Relaxed structures from a DFT study of Cu substituting for Sc at the Σ5 (210)[001] symmetric tilt grain boundary in L12 Al3Sc

They can include metastable forms and reference structures, such as a clean host or a free molecule. Learned potentials proposed many of the starting structures, and made any amorphous part.

A periodic cell (Al126CuSc41), relaxed in r2SCAN with the first 24 atoms held:
168
Lattice="12.2598 0 0 0 9.1379 0 0 0 26.415" pbc="T T T"
Al 2.043 1.541 0.216
Al 6.13 1.541 0.216
Al 10.217 1.541 0.216
Sc 0 8.482 0.871
Sc 4.087 8.482 0.871
Sc 8.173 8.482 0.871
Al 2.043 4.019 1.262
Al 6.13 4.019 1.262
Al 10.217 4.019 1.262
Al 0 2.273 1.929
Al 4.087 2.273 1.929
Al 8.173 2.273 1.929
Al 0 6.841 24.487
Al 4.087 6.841 24.487
Al 8.173 6.841 24.487
Al 2.043 8.588 25.153
Al 6.13 8.588 25.153
Al 10.217 8.588 25.153
Sc 0 3.913 25.544
Sc 4.087 3.913 25.544
Sc 8.173 3.913 25.544
Al 2.043 6.11 26.199
Al 6.13 6.11 26.199
Al 10.217 6.11 26.199
Al 2.047 6.926 2.255
Al 6.131 6.926 2.257
Al 10.216 6.925 2.254
Al 2.045 0.461 2.862
Al 6.13 0.464 2.868
Al 10.215 0.46 2.863
Sc 0 5.029 2.975
Sc 4.091 5.029 2.974
Sc 8.169 5.028 2.975
Al -0.001 7.798 3.828
Al 4.086 7.797 3.832
Al 8.173 7.797 3.831
Al 2.045 3.201 3.884
Al 6.128 3.199 3.89
Al 10.212 3.201 3.883
Sc -0.001 1.389 4.741
Sc 4.076 1.384 4.76
Sc 8.181 1.384 4.759
Al 2.048 5.93 4.81
Al 6.129 5.926 4.819
Al 10.21 5.929 4.81
Al 4.085 4.112 5.711
Al 8.171 4.113 5.711
Al 12.258 4.109 5.701
Al 2.033 8.685 5.664
Al 6.128 8.694 5.658
Al 10.224 8.684 5.663
Al 2.032 2.284 6.61
Al 6.128 2.29 6.61
Al 10.225 2.285 6.611
Sc -0.001 6.852 6.584
Sc 4.089 6.857 6.608
Sc 8.169 6.857 6.608
Al 4.075 0.459 7.516
Al 8.182 0.459 7.516
Al 2.036 5.033 7.545
Al 10.222 5.033 7.545
Al -0.001 0.438 7.565
Al 6.129 5.024 7.574
Sc -0.001 3.205 8.434
Al 1.997 7.797 8.436
Al 6.128 7.777 8.399
Al 10.259 7.797 8.436
Sc 4.067 3.197 8.468
Sc 8.19 3.197 8.468
Al 1.997 1.344 9.321
Al 10.26 1.344 9.32
Al 6.129 1.378 9.318
Al 4.069 5.925 9.384
Al 8.189 5.926 9.385
Al 12.257 5.991 9.361
Sc 4.103 8.67 10.243
Sc 8.153 8.672 10.243
Al 2.016 4.128 10.327
Al 6.127 4.082 10.346
Al 10.239 4.129 10.326
Al 6.127 6.744 10.955
Al 1.972 6.835 10.958
Al 10.281 6.834 10.96
Al 12.258 2.265 11.191
Al 4.062 2.27 11.263
Al 8.192 2.271 11.263
Al 1.902 0.44 11.828
Al 10.355 0.44 11.826
Al 6.128 0.577 11.936
Cu 12.258 7.881 12.189
Sc 12.258 5.107 12.316
Sc 4.057 5.162 12.303
Sc 8.198 5.16 12.304
Al 2.009 2.946 12.97
Al 10.242 2.944 12.97
Al 6.124 3.037 12.98
Al 6.127 7.626 13.406
Al 2.141 7.604 13.454
Al 10.115 7.606 13.455
Sc 4.065 0.718 14.043
Sc 8.192 0.722 14.04
Sc 12.258 0.746 14.108
Al 2.061 5.099 14.445
Al 6.13 5.145 14.438
Al 10.197 5.098 14.445
Al 4.106 6.872 15.141
Al 8.15 6.872 15.141
Al 12.257 6.874 15.062
Al 6.129 2.228 15.451
Al 2.055 2.252 15.465
Al 10.203 2.252 15.465
Al 2.049 8.706 16.057
Al 6.131 8.704 16.053
Al 10.212 8.706 16.057
Sc -0.001 4.138 16.164
Sc 4.098 4.132 16.182
Sc 8.16 4.133 16.183
Al -0.001 1.375 17.041
Al 4.09 1.361 17.028
Al 8.169 1.36 17.027
Al 2.046 5.96 17.067
Al 6.13 5.958 17.084
Al 10.214 5.959 17.067
Sc -0.001 7.769 17.927
Sc 4.084 7.769 17.945
Sc 8.174 7.769 17.945
Al 2.042 3.236 18.019
Al 6.129 3.227 18.017
Al 10.216 3.237 18.019
Al 6.129 0.468 18.85
Al 2.041 0.47 18.85
Al 10.218 0.469 18.851
Al 4.082 5.044 18.91
Al 8.174 5.044 18.91
Al 12.258 5.046 18.902
Sc -0.001 2.303 19.81
Sc 4.087 2.299 19.807
Sc 8.171 2.3 19.808
Al 2.04 6.868 19.801
Al 6.129 6.869 19.806
Al 10.218 6.867 19.801
Al -0.001 8.693 20.7
Al 4.085 8.693 20.704
Al 8.173 8.693 20.703
Al 2.041 4.129 20.762
Al 6.128 4.128 20.764
Al 10.216 4.129 20.761
Al 2.042 1.367 21.599
Al 6.129 1.366 21.599
Al 10.216 1.366 21.599
Sc -0.001 5.965 21.665
Sc 4.085 5.965 21.667
Sc 8.172 5.965 21.666
Al 2.041 7.776 22.528
Al 6.127 7.778 22.528
Al 10.215 7.776 22.528
Al 4.085 3.232 22.585
Al 8.173 3.232 22.584
Al 12.258 3.232 22.584
Sc -0.001 0.461 23.439
Sc 4.085 0.461 23.44
Sc 8.174 0.461 23.439
Al 2.04 5.034 23.551
Al 6.127 5.034 23.551
Al 10.214 5.034 23.551
Al 2.041 2.36 24.16
Al 6.129 2.359 24.159
Al 10.216 2.359 24.16

A periodic cell (Al126CuSc41), relaxed in r2SCAN with the first 24 atoms held:
168
Lattice="12.2598 0 0 0 9.1379 0 0 0 26.415" pbc="T T T"
Al 2.043 1.541 0.216
Al 6.13 1.541 0.216
Al 10.217 1.541 0.216
Sc 0 8.482 0.871
Sc 4.087 8.482 0.871
Sc 8.173 8.482 0.871
Al 2.043 4.019 1.262
Al 6.13 4.019 1.262
Al 10.217 4.019 1.262
Al 0 2.273 1.929
Al 4.087 2.273 1.929
Al 8.173 2.273 1.929
Al 0 6.841 24.487
Al 4.087 6.841 24.487
Al 8.173 6.841 24.487
Al 2.043 8.588 25.153
Al 6.13 8.588 25.153
Al 10.217 8.588 25.153
Sc 0 3.913 25.544
Sc 4.087 3.913 25.544
Sc 8.173 3.913 25.544
Al 2.043 6.11 26.199
Al 6.13 6.11 26.199
Al 10.217 6.11 26.199
Al 2.043 6.915 2.256
Al 6.132 6.916 2.255
Al 10.22 6.915 2.256
Al 2.042 0.452 2.863
Al 6.13 0.453 2.858
Al 10.218 0.452 2.863
Sc 0 5.017 2.98
Sc 4.086 5.019 2.974
Sc 8.174 5.019 2.974
Al -0.001 7.782 3.834
Al 4.084 7.782 3.83
Al 8.175 7.783 3.83
Al 2.041 3.188 3.884
Al 6.128 3.187 3.878
Al 10.215 3.188 3.884
Sc 4.084 1.371 4.743
Sc 8.173 1.371 4.744
Sc 12.259 1.37 4.752
Al 2.041 5.91 4.816
Al 6.13 5.913 4.814
Al 10.218 5.91 4.816
Al -0.001 4.093 5.716
Al 4.081 4.095 5.702
Al 8.175 4.096 5.702
Al 2.043 8.666 5.659
Al 6.128 8.668 5.652
Al 10.215 8.668 5.659
Al 2.042 2.264 6.603
Al 6.128 2.264 6.592
Al 10.216 2.264 6.603
Sc -0.001 6.837 6.61
Sc 4.079 6.83 6.607
Sc 8.179 6.83 6.608
Al -0.001 0.436 7.513
Al 4.077 0.43 7.498
Al 8.182 0.431 7.498
Al 2.035 4.987 7.558
Al 6.13 5.013 7.558
Al 10.223 4.987 7.558
Sc 4.097 3.157 8.435
Sc 8.161 3.158 8.435
Al 2.034 7.745 8.424
Al 10.223 7.746 8.425
Al 6.129 7.756 8.391
Sc -0.001 3.146 8.476
Al 2.052 1.35 9.322
Al 6.13 1.333 9.298
Al 10.208 1.351 9.322
Al 4.061 5.889 9.392
Al 8.195 5.89 9.392
Al 12.258 5.861 9.437
Sc 4.08 8.647 10.236
Sc 8.176 8.648 10.235
Sc 12.258 8.679 10.242
Al 2.045 4.084 10.341
Al 6.128 4.097 10.325
Al 10.211 4.085 10.342
Al 6.126 6.766 10.94
Al 1.964 6.701 11.039
Al 10.289 6.702 11.037
Al 4.128 2.272 11.214
Al 8.128 2.272 11.213
Al 12.258 2.34 11.368
Al 2.044 0.546 11.927
Al 10.214 0.547 11.926
Al 6.129 0.555 11.93
Sc 4.114 5.238 12.332
Sc 8.143 5.238 12.333
Al 2.26 3.009 12.953
Al 6.126 3.034 12.987
Al 9.994 3.01 12.953
Al 6.13 7.62 13.407
Al 2.103 7.661 13.466
Al 10.159 7.66 13.466
Cu 12.258 3.451 13.78
Sc -0.001 0.657 14.057
Sc 4.086 0.716 14.08
Sc 8.172 0.715 14.081
Al 1.882 5.153 14.342
Al 10.377 5.153 14.344
Al 6.13 5.153 14.46
Al 4.092 6.897 15.133
Al 8.165 6.894 15.132
Al -0.001 6.973 15.157
Al 1.973 2.299 15.427
Al 10.288 2.3 15.427
Al 6.13 2.248 15.465
Sc 4.058 4.15 16.134
Sc 8.201 4.15 16.134
Al 6.131 8.703 16.054
Al 2.037 8.763 16.088
Al 10.227 8.764 16.088
Sc 0 4.22 16.313
Al 4.073 1.395 17.025
Al 8.187 1.396 17.026
Al 0 1.391 17.072
Al 2.055 6.002 17.06
Al 6.131 5.97 17.075
Al 10.206 6.001 17.061
Sc 4.085 7.795 17.943
Sc 8.174 7.796 17.942
Al 2.053 3.253 18.022
Al 6.13 3.262 18.001
Al 10.206 3.253 18.022
Sc 0 7.795 17.975
Al 6.13 0.496 18.83
Al 2.043 0.491 18.867
Al 10.217 0.491 18.866
Al 4.087 5.061 18.894
Al 8.172 5.061 18.894
Al 12.258 5.08 18.957
Sc 0 2.327 19.823
Sc 4.088 2.319 19.802
Sc 8.171 2.319 19.803
Al 2.048 6.886 19.811
Al 6.129 6.882 19.796
Al 10.209 6.887 19.811
Al 6.128 4.146 20.75
Al 0 8.712 20.716
Al 4.088 8.71 20.703
Al 8.171 8.709 20.703
Al 2.048 4.144 20.774
Al 10.21 4.145 20.775
Al 2.046 1.384 21.605
Al 6.129 1.381 21.596
Al 10.214 1.383 21.606
Sc -0.001 5.981 21.678
Sc 4.091 5.978 21.663
Sc 8.167 5.978 21.663
Al 2.044 7.789 22.53
Al 6.128 7.786 22.53
Al 10.211 7.79 22.531
Al 0 3.245 22.595
Al 4.088 3.242 22.583
Al 8.171 3.243 22.583
Sc 0 0.471 23.447
Sc 4.089 0.469 23.442
Sc 8.171 0.47 23.441
Al 6.127 5.04 23.549
Al 2.044 5.041 23.552
Al 10.21 5.042 23.553
Al 2.046 2.368 24.162
Al 6.129 2.366 24.158
Al 10.213 2.369 24.162

A periodic cell (Al126CuSc41), relaxed in r2SCAN with the first 24 atoms held:
168
Lattice="12.2598 0 0 0 9.1379 0 0 0 26.415" pbc="T T T"
Al 2.043 1.541 0.216
Al 6.13 1.541 0.216
Al 10.217 1.541 0.216
Sc 0 8.482 0.871
Sc 4.087 8.482 0.871
Sc 8.173 8.482 0.871
Al 2.043 4.019 1.262
Al 6.13 4.019 1.262
Al 10.217 4.019 1.262
Al 0 2.273 1.929
Al 4.087 2.273 1.929
Al 8.173 2.273 1.929
Al 0 6.841 24.487
Al 4.087 6.841 24.487
Al 8.173 6.841 24.487
Al 2.043 8.588 25.153
Al 6.13 8.588 25.153
Al 10.217 8.588 25.153
Sc 0 3.913 25.544
Sc 4.087 3.913 25.544
Sc 8.173 3.913 25.544
Al 2.043 6.11 26.199
Al 6.13 6.11 26.199
Al 10.217 6.11 26.199
Al 2.047 6.928 2.255
Al 6.132 6.926 2.256
Al 10.216 6.927 2.255
Al 2.047 0.465 2.86
Al 6.13 0.465 2.866
Al 10.214 0.464 2.862
Sc 0.001 5.031 2.976
Sc 4.09 5.03 2.973
Sc 8.17 5.03 2.973
Al -0.001 7.802 3.825
Al 4.089 7.798 3.831
Al 8.171 7.798 3.831
Al 2.047 3.203 3.882
Al 6.128 3.203 3.889
Al 10.21 3.203 3.881
Sc -0.001 1.395 4.741
Sc 4.078 1.386 4.758
Sc 8.179 1.386 4.758
Al 2.051 5.932 4.811
Al 6.13 5.929 4.817
Al 10.208 5.932 4.811
Al 4.088 4.119 5.709
Al 8.168 4.119 5.71
Al 12.258 4.115 5.706
Al 2.039 8.689 5.662
Al 6.128 8.693 5.652
Al 10.219 8.688 5.662
Al 2.043 2.295 6.604
Al 6.129 2.296 6.607
Al 10.215 2.296 6.605
Sc -0.001 6.851 6.573
Sc 4.087 6.861 6.612
Sc 8.17 6.861 6.613
Al 0.001 0.458 7.484
Al 4.079 0.464 7.513
Al 8.179 0.464 7.513
Al 2.032 5.042 7.552
Al 6.129 5.033 7.572
Al 10.226 5.041 7.553
Sc -0.001 3.2 8.441
Al 1.982 7.807 8.44
Al 6.128 7.78 8.402
Al 10.274 7.806 8.442
Sc 4.075 3.21 8.465
Sc 8.183 3.209 8.467
Al 2.07 1.391 9.305
Al 6.13 1.384 9.32
Al 10.191 1.39 9.307
Al 4.05 5.933 9.399
Al 8.205 5.932 9.4
Al 12.256 5.984 9.379
Cu 0.003 0.112 9.965
Sc 4.111 8.673 10.246
Sc 8.144 8.672 10.246
Al 2.018 4.131 10.339
Al 6.127 4.089 10.349
Al 10.236 4.13 10.339
Al 6.126 6.743 10.952
Al 1.935 6.864 10.955
Al 10.313 6.86 10.957
Al 12.258 2.311 11.249
Al 4.045 2.265 11.275
Al 8.211 2.264 11.273
Al 1.881 0.437 11.827
Al 10.378 0.433 11.825
Al 6.128 0.587 11.941
Sc 4.048 5.167 12.307
Sc 8.207 5.165 12.307
Sc 12.257 5.171 12.351
Al 2.012 2.954 12.976
Al 6.125 3.044 12.989
Al 10.24 2.951 12.976
Al 6.128 7.626 13.396
Al 2.021 7.59 13.457
Al 10.234 7.589 13.458
Sc 4.053 0.704 14.042
Sc 8.204 0.706 14.042
Sc 12.258 0.689 14.119
Al 6.13 5.158 14.434
Al 2.045 5.093 14.461
Al 10.214 5.091 14.462
Al 4.074 6.878 15.106
Al 8.181 6.878 15.106
Al 12.257 6.853 15.142
Al 6.13 2.21 15.449
Al 2.044 2.235 15.464
Al 10.215 2.236 15.464
Al 6.131 8.689 16.037
Al 2.046 8.696 16.071
Al 10.214 8.695 16.072
Sc -0.001 4.119 16.193
Sc 4.099 4.126 16.174
Sc 8.16 4.126 16.175
Al -0.001 1.357 17.047
Al 4.087 1.353 17.026
Al 8.171 1.352 17.025
Al 2.047 5.95 17.079
Al 6.13 5.95 17.08
Al 10.213 5.949 17.079
Sc 4.089 7.761 17.941
Sc 8.169 7.76 17.943
Al 2.047 3.224 18.022
Al 6.129 3.219 18.011
Al 10.211 3.225 18.023
Sc -0.001 7.761 17.951
Al 6.13 0.462 18.845
Al 2.045 0.461 18.856
Al 10.214 0.46 18.857
Al 4.088 5.037 18.907
Al 8.169 5.037 18.907
Al 12.258 5.037 18.916
Sc -0.001 2.293 19.811
Sc 4.088 2.293 19.807
Sc 8.169 2.293 19.807
Al 2.044 6.86 19.807
Al 6.129 6.864 19.806
Al 10.214 6.86 19.807
Al -0.001 8.687 20.707
Al 4.087 8.687 20.703
Al 8.171 8.687 20.703
Al 2.042 4.123 20.764
Al 6.129 4.122 20.763
Al 10.215 4.123 20.764
Al 2.043 1.362 21.6
Al 6.129 1.361 21.599
Al 10.215 1.362 21.6
Sc -0.001 5.96 21.67
Sc 4.086 5.959 21.668
Sc 8.171 5.96 21.667
Al 2.042 7.772 22.53
Al 6.128 7.773 22.528
Al 10.213 7.773 22.53
Al 4.086 3.228 22.585
Al 8.172 3.228 22.585
Al 12.258 3.228 22.586
Sc 0 0.458 23.439
Sc 4.086 0.458 23.439
Sc 8.173 0.459 23.438
Al 2.04 5.031 23.553
Al 6.127 5.031 23.552
Al 10.213 5.031 23.553
Al 2.042 2.356 24.16
Al 6.13 2.356 24.16
Al 10.215 2.356 24.16

A periodic cell (Al126CuSc41), relaxed in r2SCAN with the first 24 atoms held:
168
Lattice="12.2598 0 0 0 9.1379 0 0 0 26.415" pbc="T T T"
Al 2.043 1.541 0.216
Al 6.13 1.541 0.216
Al 10.217 1.541 0.216
Sc 0 8.482 0.871
Sc 4.087 8.482 0.871
Sc 8.173 8.482 0.871
Al 2.043 4.019 1.262
Al 6.13 4.019 1.262
Al 10.217 4.019 1.262
Al 0 2.273 1.929
Al 4.087 2.273 1.929
Al 8.173 2.273 1.929
Al 0 6.841 24.487
Al 4.087 6.841 24.487
Al 8.173 6.841 24.487
Al 2.043 8.588 25.153
Al 6.13 8.588 25.153
Al 10.217 8.588 25.153
Sc 0 3.913 25.544
Sc 4.087 3.913 25.544
Sc 8.173 3.913 25.544
Al 2.043 6.11 26.199
Al 6.13 6.11 26.199
Al 10.217 6.11 26.199
Al 2.047 6.929 2.255
Al 6.132 6.928 2.256
Al 10.217 6.929 2.255
Al 2.045 0.467 2.861
Al 6.13 0.466 2.868
Al 10.216 0.465 2.863
Sc 0 5.031 2.973
Sc 4.091 5.032 2.971
Sc 8.169 5.031 2.972
Al -0.001 7.8 3.831
Al 4.088 7.801 3.83
Al 8.172 7.801 3.831
Al 2.045 3.204 3.883
Al 6.128 3.203 3.889
Al 10.211 3.205 3.883
Sc -0.001 1.392 4.746
Sc 4.076 1.39 4.762
Sc 8.181 1.39 4.762
Al 2.049 5.934 4.809
Al 6.13 5.929 4.815
Al 10.21 5.933 4.809
Al 4.09 4.119 5.711
Al 8.165 4.118 5.711
Al 12.258 4.117 5.697
Al 2.039 8.69 5.661
Al 6.129 8.701 5.655
Al 10.219 8.69 5.662
Al 2.038 2.289 6.613
Al 6.128 2.301 6.611
Al 10.219 2.29 6.614
Sc -0.001 6.855 6.589
Sc 4.094 6.861 6.605
Sc 8.164 6.861 6.606
Al 0 0.468 7.53
Al 4.077 0.469 7.518
Al 8.18 0.468 7.517
Al 2.043 5.041 7.547
Al 10.216 5.04 7.548
Al 6.129 5.031 7.577
Sc -0.001 3.226 8.421
Al 2.046 7.797 8.4
Al 6.128 7.784 8.402
Al 10.209 7.795 8.4
Sc 4.068 3.207 8.473
Sc 8.189 3.206 8.474
Al 1.989 1.355 9.324
Al 6.129 1.388 9.322
Al 10.27 1.357 9.327
Al 4.049 5.937 9.398
Al 8.207 5.936 9.399
Al 12.257 5.931 9.373
Cu 12.253 8.453 9.853
Al 2.01 4.139 10.332
Al 10.245 4.138 10.332
Sc 4.111 8.686 10.252
Sc 8.145 8.686 10.253
Al 6.126 4.087 10.357
Al 1.942 6.874 10.947
Al 10.308 6.871 10.95
Al 6.126 6.743 10.952
Al 12.258 2.263 11.191
Al 4.038 2.272 11.279
Al 8.217 2.271 11.278
Al 1.842 0.42 11.817
Al 10.415 0.418 11.817
Al 6.128 0.605 11.943
Sc 4.038 5.175 12.304
Sc 8.217 5.176 12.305
Sc 12.258 5.187 12.363
Al 1.984 2.958 12.967
Al 10.268 2.956 12.967
Al 6.126 3.058 12.988
Al 6.128 7.642 13.391
Al 2.023 7.594 13.46
Al 10.229 7.594 13.462
Sc 4.046 0.713 14.036
Sc 8.21 0.717 14.035
Sc 12.258 0.699 14.122
Al 6.13 5.175 14.426
Al 2.046 5.094 14.462
Al 10.212 5.093 14.463
Al 4.074 6.888 15.104
Al 8.18 6.887 15.106
Al 12.257 6.858 15.14
Al 6.129 2.213 15.445
Al 2.045 2.245 15.459
Al 10.214 2.246 15.459
Al 6.131 8.696 16.035
Al 2.046 8.704 16.07
Al 10.213 8.703 16.071
Sc -0.001 4.126 16.191
Sc 4.101 4.133 16.169
Sc 8.157 4.133 16.171
Al -0.001 1.365 17.044
Al 4.086 1.359 17.022
Al 8.172 1.358 17.021
Al 2.048 5.956 17.077
Al 6.13 5.956 17.077
Al 10.212 5.956 17.077
Sc -0.001 7.767 17.949
Sc 4.089 7.767 17.94
Sc 8.168 7.766 17.942
Al 2.048 3.231 18.02
Al 6.129 3.224 18.008
Al 10.21 3.231 18.021
Al 6.129 0.467 18.843
Al 2.045 0.466 18.855
Al 10.214 0.465 18.856
Al 4.088 5.042 18.905
Al 8.168 5.042 18.905
Al 12.258 5.042 18.915
Sc 4.088 2.298 19.805
Sc 8.169 2.298 19.805
Sc 12.258 2.298 19.809
Al 2.044 6.864 19.806
Al 6.129 6.868 19.805
Al 10.214 6.864 19.806
Al 4.087 8.691 20.702
Al 8.171 8.691 20.702
Al 12.259 8.691 20.706
Al 2.042 4.127 20.763
Al 6.128 4.126 20.761
Al 10.214 4.127 20.763
Al 2.043 1.365 21.599
Al 6.129 1.365 21.598
Al 10.214 1.365 21.599
Sc 4.086 5.962 21.667
Sc 8.17 5.963 21.666
Sc 12.258 5.963 21.669
Al 2.042 7.775 22.529
Al 6.127 7.776 22.527
Al 10.213 7.775 22.529
Al 4.086 3.23 22.584
Al 8.172 3.23 22.583
Al 12.258 3.23 22.585
Sc -0.001 0.46 23.439
Sc 4.086 0.46 23.439
Sc 8.172 0.461 23.438
Al 2.04 5.032 23.552
Al 6.126 5.033 23.551
Al 10.213 5.032 23.552
Al 2.042 2.358 24.16
Al 6.13 2.357 24.159
Al 10.215 2.358 24.159

A slab (Al126CuSc41), relaxed in r2SCAN with the first 24 atoms held:
168
Lattice="12.2598 0 0 0 9.1379 0 0 0 38.92" pbc="T T F"
Al 0.001 6.84 17.536
Al 4.088 6.84 17.536
Al 8.174 6.84 17.536
Al 2.044 8.568 18.208
Al 6.131 8.568 18.208
Al 10.217 8.568 18.208
Sc 0.001 3.914 18.576
Sc 4.088 3.914 18.576
Sc 8.174 3.914 18.576
Al 2.044 6.105 19.265
Al 6.131 6.105 19.265
Al 10.217 6.105 19.265
Al 2.044 1.536 19.653
Al 6.131 1.536 19.653
Al 10.217 1.536 19.653
Sc 0.001 8.483 20.342
Sc 4.088 8.483 20.342
Sc 8.174 8.483 20.342
Al 2.044 3.999 20.71
Al 6.131 3.999 20.71
Al 10.217 3.999 20.71
Al 0.001 2.271 21.382
Al 4.088 2.271 21.382
Al 8.174 2.271 21.382
Al 2.037 7.721 6.491
Al 6.124 7.721 6.491
Al 10.211 7.721 6.491
Sc 4.082 0.464 7.273
Sc 8.169 0.464 7.273
Sc 12.255 0.464 7.273
Al 2.037 5.134 7.479
Al 6.124 5.134 7.479
Al 10.21 5.134 7.479
Al 4.082 6.812 8.111
Al 8.169 6.812 8.111
Al 12.255 6.812 8.111
Al 2.041 2.31 8.267
Al 6.127 2.31 8.267
Al 10.214 2.31 8.267
Al 2.039 8.659 9.119
Al 6.126 8.659 9.119
Al 10.213 8.659 9.119
Sc 4.083 4.13 9.238
Sc 8.169 4.13 9.238
Sc 12.256 4.13 9.238
Al 4.083 1.379 10.037
Al 8.17 1.379 10.037
Al 12.256 1.379 10.037
Al 2.039 5.966 10.127
Al 6.126 5.966 10.127
Al 10.212 5.966 10.127
Al 2.04 3.199 11.014
Al 6.127 3.199 11.014
Al 10.213 3.199 11.014
Sc 4.083 7.789 11.018
Sc 8.169 7.789 11.018
Sc 12.256 7.789 11.018
Al 2.04 0.477 11.905
Al 6.127 0.477 11.905
Al 10.214 0.477 11.905
Al 4.083 5.047 11.952
Al 8.17 5.047 11.952
Al 12.256 5.047 11.952
Sc 4.084 2.3 12.838
Sc 8.17 2.3 12.838
Sc 12.257 2.3 12.838
Al 2.041 6.866 12.859
Al 6.127 6.867 12.858
Al 10.214 6.867 12.859
Al 2.041 4.129 13.798
Al 6.128 4.129 13.799
Al 10.214 4.129 13.799
Al 4.083 8.696 13.765
Al 8.17 8.696 13.765
Al 12.257 8.696 13.765
Al 2.04 1.37 14.644
Al 6.127 1.37 14.644
Al 10.213 1.37 14.644
Sc 4.084 5.965 14.721
Sc 8.171 5.965 14.721
Sc 12.258 5.965 14.721
Al -0.001 3.232 15.618
Al 4.085 3.232 15.618
Al 8.172 3.232 15.618
Al 2.041 7.781 15.586
Al 6.127 7.781 15.586
Al 10.214 7.781 15.586
Sc 0 0.467 16.506
Sc 4.086 0.467 16.506
Sc 8.173 0.467 16.506
Al 2.042 5.037 16.596
Al 6.129 5.037 16.596
Al 10.215 5.037 16.596
Al 2.043 2.37 17.192
Al 6.13 2.369 17.192
Al 10.217 2.37 17.192
Al 2.046 6.944 21.725
Al 6.13 6.944 21.729
Al 10.214 6.944 21.725
Al 2.046 0.471 22.323
Al 6.129 0.472 22.324
Al 10.211 0.471 22.322
Sc 0 5.042 22.408
Sc 4.09 5.041 22.408
Sc 8.17 5.04 22.408
Al 2.045 3.215 23.328
Al 6.127 3.215 23.332
Al 10.21 3.215 23.328
Al -0.001 7.809 23.29
Al 4.086 7.806 23.304
Al 8.172 7.805 23.305
Sc 4.09 1.399 24.205
Sc 8.165 1.399 24.205
Sc 12.258 1.399 24.194
Al 2.047 5.947 24.266
Al 6.127 5.946 24.281
Al 10.208 5.947 24.266
Al 12.257 4.135 25.138
Al 2.047 8.703 25.119
Al 6.128 8.703 25.138
Al 10.208 8.704 25.12
Al 4.09 4.133 25.15
Al 8.165 4.133 25.15
Al 10.208 2.301 26.05
Al 2.048 2.301 26.05
Al 6.128 2.292 26.069
Sc 4.082 6.875 26.093
Sc 8.173 6.875 26.094
Sc 12.258 6.88 26.052
Al 12.256 0.486 26.944
Al 4.093 0.476 26.992
Al 8.161 0.476 26.991
Al 2.045 5.055 27.002
Al 6.128 5.066 27.03
Al 10.211 5.055 27.003
Sc 4.097 3.224 27.89
Sc 8.156 3.224 27.89
Sc 12.256 3.227 27.856
Al 2.03 7.767 27.915
Al 6.128 7.799 27.947
Al 10.225 7.768 27.916
Al 2.04 1.412 28.77
Al 6.128 1.397 28.831
Al 10.212 1.413 28.771
Al 12.258 5.978 28.806
Al 4.07 5.96 28.893
Al 8.183 5.96 28.894
Sc 12.256 8.755 29.644
Al 2.074 4.117 29.751
Al 6.127 4.107 29.805
Al 10.179 4.114 29.751
Sc 4.008 8.708 29.757
Sc 8.247 8.707 29.759
Al 12.256 2.312 30.72
Al 1.901 6.803 30.699
Al 10.356 6.8 30.698
Al 6.127 6.916 30.667
Al 4.056 2.283 30.842
Al 8.196 2.283 30.839
Cu 12.256 4.811 31.016
Al 6.125 0.579 31.446
Al 1.951 0.689 31.457
Al 10.298 0.692 31.46
Sc 4.096 5.077 31.659
Sc 8.157 5.079 31.659
Al 6.127 3.186 32.42
Al 1.9 3.409 32.407
Al 10.347 3.405 32.411
